Computed properties of CuPt2Si (C2/m)

CuPt2Si was derived from RhPt2Si (C2/m; itself a constructed crystal) by replacing Rh by Cu.

Our DFT code relaxed the cell in PBEsol, with our DFT code's soft PAW datasets, plane waves to 420 eV, Gaussian smearing of 0.1 eV. A copy was also relaxed with the machine-learned potential MACE-MPA-0.

Computing times, on virtual CPUs of a shared AMD EPYC server
Method | k-points | One run
PBEsol (our DFT code) | 9×9×10 | 1.9 min on 1 CPU
r2SCAN-L (VASP) | 9×9×10 | not given
r2SCAN (our DFT code) | 9×9×10 | 73 s on 2 CPUs
HSE06 (our DFT code) | 7×7×8 | 90 s on 8 CPUs
MACE-MPA-0 | n/a | under 1 s on 1 CPU
One run is the wall time to compute the 8-atom cell from scratch, at fixed geometry with those k-points, plus any analysis of its bands, orbitals and charges, which differs between methods.

The relaxed crystal lies within 0.1 Å of the higher symmetry Fmmm. In a test of crystals so near a higher symmetry, about one in twenty had stopped over 1 meV per atom short of its minimum. PBEsol: This metal's shear constants change too much with the k-mesh or smearing to give. The resistivity is only the part that phonons cause in a perfect, ordered crystal, by the Boltzmann equation with harmonic phonons and no thermal expansion. In tests, half of 74 compounds measured 1.1 to 2 times r2SCAN's value, or 1.2 to 2.1 times PBEsol's, in part from their defects. A quarter measured more, carbides often several times as much, and a few about a third less than was computed. Spin-orbit coupling is left out, and can matter with Pt: in tests with Ta, W, Re, Ir and Pt, leaving it out put the resistivity 4 to 36% low. The mean over directions is the inverse of the mean conductivity, and is near a polycrystal's value.

data_CuPt2Si
_symmetry_space_group_name_H-M 'C2/m'
_symmetry_Int_Tables_number 12
_cell_length_a 7.192
_cell_length_b 7.529
_cell_length_c 5.351
_cell_angle_alpha 90
_cell_angle_beta 132.01
_cell_angle_gamma 90
loop_
_atom_site_label
_atom_site_fract_x
_atom_site_fract_y
_atom_site_fract_z
Si1 0.2526 0 0.0037
Cu1 0 0.3082 0.5
Pt1 0 0.2536 0
Pt2 0.1927 0 0.4936

At 0 K, PBEsol finds no imaginary vibration in a supercell of 64 atoms, though MACE-MPA-0 finds it unstable, with imaginary vibration at the zone centre (down to 27i cm⁻¹).

Formation energy (eV/atom): PBEsol gives −0.460, MACE-MPA-0 gives −0.422
Volume per atom (Å³): PBEsol gives 13.46, MACE-MPA-0 gives 14.04
Resistivity from phonons at 300 K (mean over directions), in μΩ cm: PBEsol gives 17.1
Bulk modulus (GPa): PBEsol gives 218

It has no band gap in PBEsol. It has none in HSE06 either.